Relaxed surfaces of Mn2Fe21B6 (Fm-3m)

Miller indices refer to the conventional cell with roughly a = 10.6 Å. A slab's termination, or an adsorbate's site, needn't be the most stable one. Unless it was free, the lattice is the bulk crystal's, which may come from another functional.

A (111) slab with B6Fe14Mn2 beyond the crystal's formula (12 B, 35 Fe and 4 Mn atoms, net moment 67.4 μB), relaxed in r2SCAN:
51
Lattice="7.5499 0 0 -3.7749 6.5384 0 0 0 24.7305" pbc="T T F"
Fe 3.775 2.179 7.195
B 2.063 1.191 7.902
B 5.487 1.191 7.902
B 3.775 4.157 7.902
Mn 0 4.359 8.016
Fe 0 1.484 8.274
Fe -2.489 5.796 8.274
Fe 2.489 5.796 8.274
Fe 3.775 0.161 8.55
Fe 2.027 3.188 8.55
Fe 5.523 3.188 8.55
Fe 2.041 1.178 9.997
Fe 5.509 1.178 9.997
Fe 3.775 4.182 9.997
Fe 0 2.839 10.273
Fe -1.316 5.119 10.273
Fe 1.316 5.119 10.273
B 3.775 0.217 10.677
B 2.075 3.161 10.677
B 5.475 3.161 10.677
Mn 0 0 10.806
Fe 3.775 2.179 11.447
Fe 2.475 0.072 12.365
Fe 5.075 0.072 12.365
Fe 1.3 2.107 12.365
Fe 6.25 2.107 12.365
Fe 0 4.359 12.365
Fe 2.6 4.359 12.365
Fe 4.95 4.359 12.365
Fe 0 0 13.284
Mn 3.775 2.179 13.924
B 0 1.963 14.054
B -2.075 5.557 14.054
B 2.075 5.557 14.054
Fe -1.316 3.599 14.458
Fe 1.316 3.599 14.458
Fe 0 5.879 14.458
Fe 1.734 1.001 14.734
Fe 5.816 1.001 14.734
Fe 3.775 4.536 14.734
Fe 0 2.018 16.181
Fe -2.027 5.529 16.181
Fe 2.027 5.529 16.181
Fe 3.775 0.695 16.456
Fe 2.489 2.922 16.456
Fe 5.06 2.922 16.456
Mn 0 4.359 16.714
B 1.712 0.989 16.829
B 5.838 0.989 16.829
B 3.775 4.561 16.829
Fe 0 0 17.535

A (111) slab (12 B, 42 Fe and 4 Mn atoms, net moment 90.9 μB), relaxed in r2SCAN:
58
Lattice="7.5499 0 0 -3.7749 6.5384 0 0 0 25.1802" pbc="T T F"
Fe 2.095 1.21 7.225
Fe 5.455 1.21 7.225
Fe 3.775 4.119 7.225
Fe 0 2.646 7.387
Fe -1.484 5.215 7.387
Fe 1.484 5.215 7.387
B 3.775 0.119 7.8
B 1.99 3.21 7.8
B 5.559 3.21 7.8
Mn 0 0 7.995
Fe 3.775 2.179 8.611
Fe 0 4.359 9.386
Fe 2.466 0.051 9.511
Fe 5.084 0.051 9.511
Fe 1.278 2.11 9.511
Fe 6.272 2.11 9.511
Fe 2.586 4.377 9.511
Fe 4.963 4.377 9.511
Fe 0 0 10.478
Mn 3.775 2.179 11.064
B 0 1.961 11.222
B -2.077 5.558 11.222
B 2.077 5.558 11.222
Fe -1.29 3.614 11.611
Fe 1.29 3.614 11.611
Fe 0 5.848 11.611
Fe 1.75 1.01 11.877
Fe 5.8 1.01 11.877
Fe 3.775 4.517 11.877
Fe 0 2.021 13.304
Fe -2.025 5.528 13.304
Fe 2.025 5.528 13.304
Fe 3.775 0.69 13.569
Fe 2.485 2.924 13.569
Fe 5.065 2.924 13.569
B 1.698 0.981 13.959
B 5.852 0.981 13.959
B 3.775 4.577 13.959
Mn 0 4.359 14.116
Fe 0 0 14.703
Fe -1.188 2.161 15.67
Fe 1.188 2.161 15.67
Fe -2.497 4.428 15.67
Fe 2.497 4.428 15.67
Fe -1.309 6.487 15.67
Fe 1.309 6.487 15.67
Fe 3.775 2.179 15.795
Fe 0 4.359 16.569
Mn 0 0 17.185
B -1.785 3.329 17.38
B 1.785 3.329 17.38
B 0 6.42 17.38
Fe 2.291 1.323 17.793
Fe 5.258 1.323 17.793
Fe 3.775 3.893 17.793
Fe 0 2.42 17.955
Fe -1.68 5.329 17.955
Fe 1.68 5.329 17.955

A (111) slab with Fe2 beyond the crystal's formula (24 B, 86 Fe and 8 Mn atoms, net moment 186.6 μB), relaxed in r2SCAN:
118
Lattice="7.5499 0 0 0 13.0768 0 0 0 28.5437" pbc="T T F"
Fe 7.541 0.015 7.662
Fe 2.003 1.141 8.85
Fe 5.496 1.178 8.848
Fe 3.753 4.107 8.928
Fe 1.674 7.767 8.898
Fe 5.825 7.782 8.897
Fe 7.536 10.738 8.851
Fe 5.331 11.82 8.94
Fe 7.528 2.587 9.037
Fe 6.089 5.2 9.039
Fe 3.75 9.19 9.027
Fe 2.199 11.799 8.976
Fe 1.246 5.107 9.233
B 7.514 6.759 9.444
B 3.759 0.083 9.476
B 1.997 3.147 9.479
B 5.541 3.203 9.483
B 1.775 9.769 9.47
B 5.728 9.792 9.484
Mn 3.747 6.523 9.648
Mn 7.523 13.075 10.002
Fe 3.763 2.133 10.239
Fe 7.541 8.777 10.26
Fe 3.799 10.913 10.83
Fe 7.533 4.296 11.131
Fe 5.06 0.049 11.199
Fe 2.468 0.058 11.207
Fe 1.288 2.108 11.212
Fe 6.237 2.103 11.205
Fe 2.592 4.339 11.216
Fe 4.952 4.352 11.2
Fe 1.28 6.607 11.202
Fe 6.259 6.56 11.176
Fe 5.056 8.619 11.169
Fe 2.513 8.651 11.164
Fe 1.208 10.923 11.191
Fe 6.349 10.913 11.192
Fe 3.771 6.507 12.136
Fe 0.002 0.028 12.304
Mn 3.772 2.188 12.724
Mn 7.547 8.711 12.724
B 7.542 2.011 12.908
B 5.468 5.546 12.898
B 2.075 5.555 12.899
B 3.777 8.465 12.878
B 1.704 12.1 12.913
B 5.846 12.098 12.905
Fe 5.048 10.149 13.233
Fe 2.509 10.153 13.237
Fe 1.306 3.617 13.33
Fe 6.239 3.615 13.324
Fe 7.547 5.836 13.299
Fe 3.774 12.389 13.262
Fe 2.024 7.545 13.549
Fe 1.764 1.034 13.58
Fe 5.777 1.03 13.576
Fe 3.772 4.518 13.593
Fe 5.527 7.531 13.55
Fe 0.003 11.037 13.553
Fe 7.547 2.04 14.991
Fe 2.023 5.546 14.994
Fe 5.526 5.532 14.995
Fe 3.778 8.559 14.951
Fe 1.773 12.047 14.968
Fe 5.786 12.043 14.964
Fe 0.003 7.241 15.244
Fe 1.311 9.461 15.22
Fe 6.243 9.46 15.214
Fe 3.776 0.688 15.281
Fe 2.502 2.928 15.311
Fe 5.041 2.924 15.306
B 1.704 0.979 15.638
B 5.846 0.977 15.631
B 2.082 7.53 15.645
B 5.475 7.522 15.645
B 0.008 11.066 15.636
B 3.773 4.612 15.666
Mn 0.003 4.366 15.82
Mn 3.778 10.889 15.82
Fe 7.548 13.049 16.239
Fe 3.779 6.569 16.407
Fe 6.27 6.47 17.342
Fe 2.598 8.725 17.343
Fe 4.958 8.738 17.328
Fe 1.313 10.973 17.338
Fe 6.262 10.968 17.332
Fe 2.489 13.027 17.345
Fe 5.082 13.019 17.337
Fe 1.201 2.164 17.352
Fe 6.342 2.154 17.353
Fe 5.037 4.426 17.38
Fe 2.494 4.458 17.375
Fe 1.291 6.517 17.367
Fe 0.017 8.781 17.413
Fe 3.751 2.164 17.713
Fe 0.009 4.299 18.283
Fe 3.787 10.944 18.305
Mn 0.027 0.002 18.541
Mn 3.803 6.554 18.895
B 1.822 3.285 19.06
B 5.775 3.308 19.074
B 0.036 6.318 19.1
B 2.009 9.874 19.06
B 5.553 9.93 19.064
B 3.791 12.994 19.067
Fe 6.304 7.97 19.311
Fe 3.8 3.886 19.517
Fe 1.461 7.877 19.505
Fe 0.022 10.489 19.507
Fe 2.219 1.256 19.603
Fe 5.351 1.278 19.568
Fe 1.725 5.295 19.646
Fe 5.876 5.31 19.646
Fe 3.797 8.97 19.616
Fe 0.014 2.339 19.693
Fe 2.054 11.899 19.696
Fe 5.547 11.936 19.694
Fe 0.009 13.062 20.881

A (111) slab with B4Fe7Mn2 beyond the crystal's formula (22 B, 70 Fe and 8 Mn atoms, net moment 136.6 μB), relaxed in r2SCAN:
100
Lattice="7.5499 0 0 0 13.0768 0 0 0 24.7305" pbc="T T F"
Fe 7.537 8.706 7.185
Fe 3.549 2.055 7.511
B 5.432 1.168 7.922
B 3.743 4.136 7.932
B 1.702 7.746 7.901
B 5.823 7.709 7.896
B 7.542 10.668 7.887
Mn 7.495 4.392 7.959
Mn 3.781 10.836 7.959
Fe 7.491 1.48 8.266
Fe 2.503 5.829 8.282
Fe 5.035 5.778 8.29
Fe 3.772 8.01 8.291
Fe 1.262 12.321 8.272
Fe 6.306 12.337 8.3
Fe 5.512 3.176 8.538
Fe 1.745 9.735 8.548
Fe 5.798 9.705 8.547
Fe 1.935 3.361 8.611
Fe 7.543 6.705 8.55
Fe 3.868 13.072 8.608
Fe 2.137 1.237 9.778
Fe 5.488 1.175 10.013
Fe 3.773 4.165 10.02
Fe 1.734 7.727 9.995
Fe 5.807 7.708 9.995
Fe 7.542 10.718 9.987
Fe 7.548 2.814 10.264
Fe 1.313 5.146 10.294
Fe 6.239 5.112 10.271
Fe 3.773 9.39 10.278
Fe 5.105 11.638 10.293
Fe 2.435 11.671 10.27
B 3.773 0.186 10.721
B 2.048 3.181 10.724
B 5.467 3.154 10.676
B 7.544 6.772 10.675
B 1.699 9.703 10.679
B 5.858 9.68 10.673
Mn 0.053 0.035 10.787
Mn 3.771 6.535 10.817
Fe 0.001 8.723 11.444
Fe 3.762 2.169 11.462
Fe 1.164 10.909 12.346
Fe 2.468 0.083 12.365
Fe 5.072 0.074 12.378
Fe 1.307 2.096 12.366
Fe 6.253 2.105 12.353
Fe 0.022 4.34 12.355
Fe 2.611 4.347 12.384
Fe 4.962 4.355 12.369
Fe 1.298 6.609 12.367
Fe 6.253 6.607 12.365
Fe 2.477 8.647 12.364
Fe 5.072 8.65 12.366
Fe 3.753 10.916 12.375
Fe 6.362 10.901 12.361
Fe 0.013 0.011 13.269
Fe 3.774 6.533 13.287
Mn 3.722 2.145 13.944
Mn 0.004 8.721 13.914
B 0.002 1.993 14.01
B 1.727 12.075 14.006
B 2.076 5.553 14.052
B 5.467 5.576 14.058
B 3.781 8.485 14.056
B 5.858 12.102 14.055
Fe 6.22 3.618 14.438
Fe 2.462 10.11 14.437
Fe 1.34 3.586 14.46
Fe 0.002 5.867 14.453
Fe 5.086 10.144 14.46
Fe 3.777 12.443 14.467
Fe 5.837 1.004 14.718
Fe 3.783 4.538 14.744
Fe 2.041 7.529 14.735
Fe 5.517 7.549 14.735
Fe 0.002 11.091 14.711
Fe 1.637 0.942 14.952
Fe 7.456 2.184 16.122
Fe 1.84 11.895 16.119
Fe 2.03 5.522 16.182
Fe 5.527 5.552 16.184
Fe 3.782 8.551 16.18
Fe 5.813 12.08 16.193
Fe 5.019 2.919 16.43
Fe 0.003 7.246 16.439
Fe 1.272 9.427 16.449
Fe 6.29 9.479 16.441
Fe 3.834 0.7 16.465
Fe 2.513 2.935 16.459
B 5.893 1.012 16.808
Mn 7.543 4.421 16.772
B 3.783 4.589 16.843
B 2.073 7.51 16.83
B 5.502 7.548 16.834
Mn 3.83 10.864 16.771
B 0.032 11.12 16.799
Fe 0.226 0.125 17.219
Fe 3.788 6.55 17.545

A (111) slab with B6Fe5Mn2 beyond the crystal's formula (24 B, 68 Fe and 8 Mn atoms, net moment 127.8 μB), relaxed in r2SCAN:
100
Lattice="7.5499 0 0 0 13.0768 0 0 0 24.7305" pbc="T T F"
Fe 0 8.72 7.178
B 1.706 7.739 7.888
B 5.844 7.739 7.888
B 0 10.685 7.879
B 1.979 1.134 7.996
B 5.571 1.134 7.996
Mn 0 4.312 7.99
B 3.775 4.275 8.007
Mn 3.775 10.951 7.997
Fe 0 1.488 8.288
Fe 2.473 5.82 8.28
Fe 5.077 5.82 8.28
Fe 3.775 8.028 8.261
Fe 1.272 12.316 8.276
Fe 6.278 12.316 8.276
Fe 3.775 0.282 8.517
Fe 2.131 3.131 8.519
Fe 5.419 3.131 8.519
Fe 0 6.696 8.542
Fe 1.753 9.731 8.538
Fe 5.797 9.731 8.538
Fe 2.013 1.169 10.042
Fe 5.537 1.169 10.042
Fe 1.732 7.715 9.987
Fe 5.818 7.715 9.987
Fe 0 10.717 9.979
Fe 3.775 4.216 10.052
Fe 0 2.832 10.247
Fe 1.32 5.106 10.251
Fe 6.229 5.106 10.251
Fe 3.775 9.391 10.266
Fe 2.465 11.671 10.26
Fe 5.085 11.671 10.26
B 3.775 0.235 10.663
B 2.079 3.159 10.67
B 5.47 3.159 10.67
B 0 6.744 10.671
B 1.701 9.701 10.665
B 5.849 9.701 10.665
Mn 3.775 6.559 10.818
Mn 0 13.059 10.829
Fe 3.775 2.183 11.425
Fe 0 8.715 11.441
Fe 0 4.355 12.345
Fe 2.48 0.063 12.364
Fe 5.07 0.063 12.364
Fe 1.295 2.117 12.366
Fe 6.255 2.117 12.366
Fe 2.593 4.358 12.377
Fe 4.957 4.358 12.377
Fe 1.299 6.605 12.365
Fe 6.251 6.605 12.365
Fe 2.476 8.651 12.366
Fe 5.074 8.651 12.366
Fe 1.182 10.898 12.354
Fe 3.775 10.901 12.385
Fe 6.368 10.898 12.354
Fe 3.775 6.541 13.289
Fe 0 13.074 13.305
Mn 3.775 2.197 13.902
Mn 0 8.697 13.912
B 0 1.945 14.068
B 2.074 5.555 14.065
B 5.476 5.555 14.065
B 3.775 8.512 14.059
B 1.696 12.097 14.06
B 5.854 12.097 14.06
Fe 1.31 3.585 14.47
Fe 6.24 3.585 14.47
Fe 0 5.865 14.465
Fe 2.454 10.15 14.479
Fe 5.095 10.15 14.479
Fe 3.775 12.424 14.483
Fe 1.762 1.011 14.688
Fe 5.787 1.011 14.688
Fe 2.043 7.541 14.744
Fe 5.507 7.541 14.744
Fe 0 11.04 14.679
Fe 3.775 4.54 14.752
Fe 0 1.897 16.214
Fe 2.022 5.525 16.193
Fe 5.528 5.525 16.193
Fe 3.775 8.561 16.188
Fe 1.644 12.125 16.212
Fe 5.906 12.125 16.212
Fe 3.775 0.691 16.442
Fe 2.503 2.941 16.454
Fe 5.047 2.941 16.454
Fe 0 7.228 16.47
Fe 1.302 9.436 16.45
Fe 6.248 9.436 16.45
B 1.796 1.045 16.735
B 5.754 1.045 16.735
Mn 0 4.305 16.734
Mn 3.775 10.945 16.74
B 0 10.982 16.723
B 2.069 7.517 16.843
B 5.481 7.517 16.843
B 3.775 4.571 16.852
Fe 3.775 6.537 17.552

A (111) slab with B6Fe7 beyond the crystal's formula (24 B, 70 Fe and 6 Mn atoms, net moment 144.7 μB), relaxed in r2SCAN:
100
Lattice="7.5499 0 0 0 13.0768 0 0 0 24.7305" pbc="T T F"
Fe 0 8.661 7.258
Fe 3.775 2.244 7.365
B 2.052 1.226 7.895
B 5.498 1.226 7.895
B 3.775 4.2 7.893
B 1.695 7.693 7.895
B 5.855 7.693 7.895
B 0 10.674 7.896
Mn 3.775 10.89 7.984
Fe 3.775 8.066 8.228
Fe 1.302 12.317 8.243
Fe 6.248 12.317 8.243
Fe 0 1.37 8.354
Fe 2.557 5.851 8.366
Fe 4.993 5.851 8.366
Fe 3.775 0.148 8.536
Fe 1.869 3.294 8.546
Fe 5.681 3.294 8.546
Fe 0 6.515 8.547
Fe 1.754 9.716 8.538
Fe 5.796 9.716 8.538
Fe 2.049 1.206 9.976
Fe 5.501 1.206 9.976
Fe 3.775 4.149 9.975
Fe 1.705 7.707 9.98
Fe 5.845 7.707 9.98
Fe 0 10.709 9.988
Fe 3.775 9.362 10.249
Fe 2.458 11.662 10.249
Fe 5.092 11.662 10.249
Fe 0 2.828 10.309
Fe 1.321 5.115 10.313
Fe 6.229 5.115 10.313
B 3.775 0.214 10.671
B 2.077 3.159 10.688
B 5.473 3.159 10.688
B 0 6.75 10.689
B 1.706 9.701 10.669
B 5.844 9.701 10.669
Mn 3.775 6.542 10.816
Mn 0 13.068 10.799
Fe 0 8.725 11.446
Fe 3.775 2.17 11.459
Fe 3.775 10.896 12.299
Fe 2.47 0.071 12.352
Fe 5.08 0.071 12.352
Fe 1.305 2.108 12.379
Fe 6.245 2.108 12.379
Fe 0 4.361 12.431
Fe 2.601 4.352 12.38
Fe 4.949 4.352 12.38
Fe 1.296 6.615 12.38
Fe 6.253 6.615 12.38
Fe 2.478 8.641 12.351
Fe 5.071 8.641 12.351
Fe 1.174 10.904 12.351
Fe 6.376 10.904 12.351
Fe 0 0.01 13.271
Fe 3.775 6.531 13.284
Mn 3.775 2.188 13.932
Mn 0 8.714 13.915
B 3.775 8.506 14.042
B 1.698 12.097 14.043
B 5.852 12.097 14.043
B 0 1.965 14.06
B 2.069 5.555 14.061
B 5.481 5.555 14.061
Fe 2.454 10.141 14.418
Fe 5.096 10.141 14.418
Fe 3.775 12.428 14.422
Fe 1.317 3.595 14.482
Fe 6.232 3.595 14.482
Fe 0 5.894 14.481
Fe 3.775 4.547 14.742
Fe 1.726 0.973 14.754
Fe 5.824 0.973 14.754
Fe 2.07 7.549 14.75
Fe 5.48 7.549 14.75
Fe 0 11.107 14.756
Fe 0 2.031 16.195
Fe 2.021 5.54 16.193
Fe 5.529 5.54 16.193
Fe 3.775 8.742 16.183
Fe 1.906 11.962 16.185
Fe 5.644 11.962 16.185
Fe 3.775 0.809 16.377
Fe 1.218 9.405 16.365
Fe 6.332 9.405 16.365
Fe 2.473 2.939 16.487
Fe 5.077 2.939 16.487
Fe 0 7.19 16.503
Mn 0 4.367 16.747
B 1.723 0.954 16.835
B 5.827 0.954 16.835
B 3.775 4.582 16.834
B 2.08 7.564 16.836
B 5.47 7.564 16.836
B 0 11.056 16.838
Fe 0 13.012 17.366
Fe 3.775 6.595 17.472

A (111) slab with Fe9 beyond the crystal's formula (12 B, 51 Fe and 4 Mn atoms, net moment 110.5 μB), relaxed in r2SCAN:
67
Lattice="7.5499 0 0 -3.7749 6.5384 0 0 0 28.4873" pbc="T T F"
Fe 3.775 2.179 7.091
Fe 2.556 0.094 8.149
Fe 4.994 0.094 8.149
Fe 1.359 2.167 8.149
Fe 6.191 2.167 8.149
Fe 2.578 4.278 8.149
Fe 4.972 4.278 8.149
Fe 0 4.359 8.101
Fe 0 0 8.88
Mn 3.775 2.179 9.67
B 0 1.95 9.77
B -2.086 5.564 9.77
B 2.086 5.564 9.77
Fe -1.297 3.61 10.205
Fe 1.297 3.61 10.205
Fe 0 5.857 10.205
Fe 1.721 0.993 10.452
Fe 5.829 0.993 10.452
Fe 3.775 4.551 10.452
Fe 0 2.028 11.88
Fe -2.019 5.524 11.88
Fe 2.019 5.524 11.88
Fe 3.775 0.684 12.13
Fe 2.48 2.927 12.13
Fe 5.07 2.927 12.13
B 1.696 0.979 12.553
B 5.854 0.979 12.553
B 3.775 4.58 12.553
Mn 0 4.359 12.708
Fe 0 0 13.297
Fe -1.183 2.179 14.244
Fe 1.183 2.179 14.244
Fe 3.775 2.179 14.244
Fe -2.479 4.425 14.244
Fe 2.479 4.425 14.244
Fe -1.296 6.473 14.244
Fe 1.296 6.473 14.244
Fe 0 4.359 15.191
Mn 0 0 15.779
B -1.696 3.38 15.935
B 1.696 3.38 15.935
B 0 6.317 15.935
Fe 2.48 1.432 16.358
Fe 5.07 1.432 16.358
Fe 3.775 3.675 16.358
Fe 0 2.331 16.607
Fe -1.756 5.373 16.607
Fe 1.756 5.373 16.607
Fe -1.721 3.365 18.035
Fe 1.721 3.365 18.035
Fe 0 6.346 18.035
Fe 1.297 0.749 18.282
Fe 6.253 0.749 18.282
Fe 3.775 5.041 18.282
B 0 2.409 18.717
B -1.688 5.334 18.717
B 1.688 5.334 18.717
Mn 3.775 2.179 18.817
Fe 0 4.359 19.608
Fe 2.578 0.081 20.338
Fe 4.972 0.081 20.338
Fe 1.359 2.192 20.338
Fe 6.191 2.192 20.338
Fe 2.556 4.265 20.338
Fe 4.994 4.265 20.338
Fe 0 0 20.386
Fe 3.775 2.179 21.397

A (111) slab with Fe20 beyond the crystal's formula (24 B, 104 Fe and 8 Mn atoms, net moment 226.8 μB), relaxed in r2SCAN:
136
Lattice="7.5499 0 0 0 13.0768 0 0 0 31.3447" pbc="T T F"
Fe 4.013 6.67 8.309
Fe 3.794 2.227 8.527
Fe 0.023 8.693 8.559
Fe 0.021 4.369 9.439
Fe 4.988 4.369 9.528
Fe 2.494 8.668 9.536
Fe 3.788 10.91 9.458
Fe 2.558 0.098 9.558
Fe 5 0.104 9.563
Fe 1.37 2.196 9.565
Fe 6.192 2.201 9.56
Fe 2.606 4.334 9.563
Fe 1.26 6.627 9.564
Fe 6.297 6.612 9.559
Fe 5.099 8.668 9.565
Fe 1.217 10.796 9.566
Fe 6.353 10.803 9.562
Fe 0.003 0.002 10.292
Fe 3.763 6.534 10.499
Mn 3.776 2.182 11.085
Mn 0.006 8.721 11.102
B 0 1.945 11.18
B 2.074 5.56 11.241
B 5.465 5.575 11.248
B 1.686 12.102 11.182
B 5.869 12.103 11.181
B 3.784 8.487 11.257
Fe 1.288 3.617 11.608
Fe 6.255 3.624 11.604
Fe 7.549 5.872 11.619
Fe 2.482 10.14 11.613
Fe 5.079 10.146 11.62
Fe 3.776 12.379 11.604
Fe 1.726 0.995 11.864
Fe 5.826 0.997 11.864
Fe 3.776 4.521 11.904
Fe 2.029 7.549 11.913
Fe 5.53 7.553 11.917
Fe 0.003 11.086 11.871
Fe 0.001 2.025 13.29
Fe 2.02 5.525 13.323
Fe 5.528 5.528 13.328
Fe 3.776 8.568 13.335
Fe 1.759 12.062 13.293
Fe 5.795 12.063 13.292
Fe 3.776 0.674 13.54
Fe 2.476 2.921 13.547
Fe 5.074 2.921 13.546
Fe 0.001 7.23 13.575
Fe 1.296 9.474 13.565
Fe 6.259 9.474 13.569
B 1.697 0.974 13.969
B 5.854 0.974 13.969
B 3.774 4.569 13.988
B 2.079 7.524 13.997
B 5.473 7.525 13.999
B 0.001 11.128 13.977
Mn 7.549 4.354 14.126
Mn 3.777 10.904 14.139
Fe 0.001 0.002 14.718
Fe 3.774 6.536 14.735
Fe 1.184 2.176 15.658
Fe 3.776 2.172 15.655
Fe 6.369 2.177 15.657
Fe 2.477 4.422 15.667
Fe 5.073 4.421 15.667
Fe 1.298 6.476 15.677
Fe 6.252 6.476 15.678
Fe -0.001 8.725 15.689
Fe 2.591 8.722 15.687
Fe 4.956 8.721 15.688
Fe 1.295 10.967 15.677
Fe 6.255 10.967 15.678
Fe 2.48 13.008 15.668
Fe 5.07 13.007 15.667
Fe 0.001 4.362 16.609
Fe 3.774 10.895 16.626
Mn 3.776 6.543 17.218
Mn 7.548 13.07 17.206
B 1.696 3.374 17.348
B 5.852 3.373 17.346
B 0.001 6.328 17.357
B 2.078 9.924 17.376
B 5.47 9.923 17.376
B 3.773 12.846 17.368
Fe 2.479 1.423 17.78
Fe 5.066 1.423 17.776
Fe 3.774 3.667 17.77
Fe 1.299 7.977 17.798
Fe 6.251 7.977 17.799
Fe 7.549 10.224 17.805
Fe 7.548 2.329 18.01
Fe 1.755 5.372 18.022
Fe 5.797 5.37 18.017
Fe 3.774 8.873 18.055
Fe 2.016 11.912 18.052
Fe 5.53 11.911 18.052
Fe 1.746 3.348 19.432
Fe 5.795 3.344 19.428
Fe 7.549 6.376 19.441
Fe 2.049 9.902 19.481
Fe 5.499 9.9 19.481
Fe 3.772 12.888 19.474
Fe 1.293 0.757 19.732
Fe 6.246 0.751 19.725
Fe 3.776 5.025 19.726
Fe 2.487 7.281 19.737
Fe 5.07 7.274 19.74
Fe 7.549 11.595 19.741
B 7.541 2.41 20.088
B 1.701 5.338 20.104
B 5.86 5.322 20.096
Mn 3.769 2.177 20.243
B 3.775 8.952 20.165
B 2.089 11.872 20.163
B 5.456 11.871 20.163
Mn 7.549 8.715 20.26
Fe 0.012 4.363 20.846
Fe 3.772 10.895 21.053
Fe 2.558 0.101 21.779
Fe 4.972 0.094 21.782
Fe 1.281 2.23 21.809
Fe 6.226 2.229 21.779
Fe 2.515 4.27 21.781
Fe 5.028 4.286 21.786
Fe 6.337 6.528 21.816
Fe 1.169 6.563 21.781
Fe 2.405 8.701 21.78
Fe 5.133 8.696 21.784
Fe 1.217 10.8 21.787
Fe 6.325 10.793 21.782
Fe 3.754 6.529 21.906
Fe 7.537 13.064 21.887
Fe 3.752 2.205 22.786
Fe 7.531 8.671 22.818
Fe 7.312 4.228 23.035

A (111) slab with H added as an adsorbate (12 B, 42 Fe, 1 H and 4 Mn atoms, net moment 77.5 μB), relaxed in RPBE with the first 39 atoms held:
59
Lattice="7.5576 0 0 -3.7788 6.5451 0 0 0 25.1779" pbc="T T F"
Fe 2.034 1.175 5.969
Fe 5.523 1.175 5.969
Fe 3.779 4.196 5.969
Fe 0 2.757 6.193
Fe -1.391 5.166 6.193
Fe 1.391 5.166 6.193
B 3.779 0.181 6.527
B 2.047 3.182 6.527
B 5.511 3.182 6.527
Mn 0 0 6.796
Fe 3.779 2.182 7.322
Fe 0 4.363 8.19
Fe 2.488 0.062 8.265
Fe 5.069 0.062 8.265
Fe 1.298 2.124 8.265
Fe 6.259 2.124 8.265
Fe 2.589 4.359 8.265
Fe 4.969 4.359 8.265
Fe 0 0 9.206
Mn 3.779 2.182 9.801
B 0 1.96 9.961
B -2.082 5.565 9.961
B 2.082 5.565 9.961
Fe -1.291 3.618 10.36
Fe 1.291 3.618 10.36
Fe 0 5.854 10.36
Fe 1.773 1.024 10.621
Fe 5.785 1.024 10.621
Fe 3.779 4.498 10.621
Fe 0 2.047 12.057
Fe -2.006 5.521 12.057
Fe 2.006 5.521 12.057
Fe 3.779 0.691 12.318
Fe 2.488 2.927 12.318
Fe 5.07 2.927 12.318
B 1.697 0.98 12.717
B 5.861 0.98 12.717
B 3.779 4.585 12.717
Mn 0 4.363 12.877
Fe 0 0 13.474
Fe -1.195 2.183 14.42
Fe 1.195 2.183 14.42
Fe -2.486 4.419 14.42
Fe 2.486 4.419 14.42
Fe -1.291 6.488 14.42
Fe 1.291 6.488 14.42
Fe 3.779 2.182 14.458
Fe 0 4.363 15.359
Mn 0 0 15.884
B -1.736 3.361 16.14
B 1.736 3.361 16.14
B 0 6.368 16.14
Fe 2.421 1.398 16.524
Fe 5.137 1.398 16.524
Fe 3.779 3.75 16.524
Fe 0 2.336 16.692
Fe -1.756 5.377 16.692
Fe 1.756 5.377 16.692
H 3.779 2.181 17.408

A (111) slab with H added as an adsorbate (12 B, 42 Fe, 1 H and 4 Mn atoms, net moment 77.3 μB), relaxed in RPBE with the first 39 atoms held:
59
Lattice="7.5576 0 0 -3.7788 6.5451 0 0 0 25.1779" pbc="T T F"
Fe 2.034 1.175 5.969
Fe 5.523 1.175 5.969
Fe 3.779 4.196 5.969
Fe 0 2.757 6.193
Fe -1.391 5.166 6.193
Fe 1.391 5.166 6.193
B 3.779 0.181 6.527
B 2.047 3.182 6.527
B 5.511 3.182 6.527
Mn 0 0 6.796
Fe 3.779 2.182 7.322
Fe 0 4.363 8.19
Fe 2.488 0.062 8.265
Fe 5.069 0.062 8.265
Fe 1.298 2.124 8.265
Fe 6.259 2.124 8.265
Fe 2.589 4.359 8.265
Fe 4.969 4.359 8.265
Fe 0 0 9.206
Mn 3.779 2.182 9.801
B 0 1.96 9.961
B -2.082 5.565 9.961
B 2.082 5.565 9.961
Fe -1.291 3.618 10.36
Fe 1.291 3.618 10.36
Fe 0 5.854 10.36
Fe 1.773 1.024 10.621
Fe 5.785 1.024 10.621
Fe 3.779 4.498 10.621
Fe 0 2.047 12.057
Fe -2.006 5.521 12.057
Fe 2.006 5.521 12.057
Fe 3.779 0.691 12.318
Fe 2.488 2.927 12.318
Fe 5.07 2.927 12.318
B 1.697 0.98 12.717
B 5.861 0.98 12.717
B 3.779 4.585 12.717
Mn 0 4.363 12.877
Fe 0 0.003 13.479
Fe -1.194 2.197 14.415
Fe 1.189 2.192 14.412
Fe -2.474 4.417 14.411
Fe 2.467 4.417 14.4
Fe -1.285 6.482 14.414
Fe 1.287 6.485 14.414
Fe 3.776 2.193 14.469
Fe 0.006 4.384 15.39
Mn 0.005 0.029 15.869
B -1.728 3.378 16.167
B 1.732 3.372 16.155
B 0.007 6.344 16.19
Fe 2.429 1.401 16.458
Fe 5.134 1.404 16.465
Fe 3.781 3.778 16.538
Fe 0.002 2.353 16.708
Fe -1.776 5.397 16.712
Fe 1.801 5.384 16.713
H 3.549 5.308 17.362
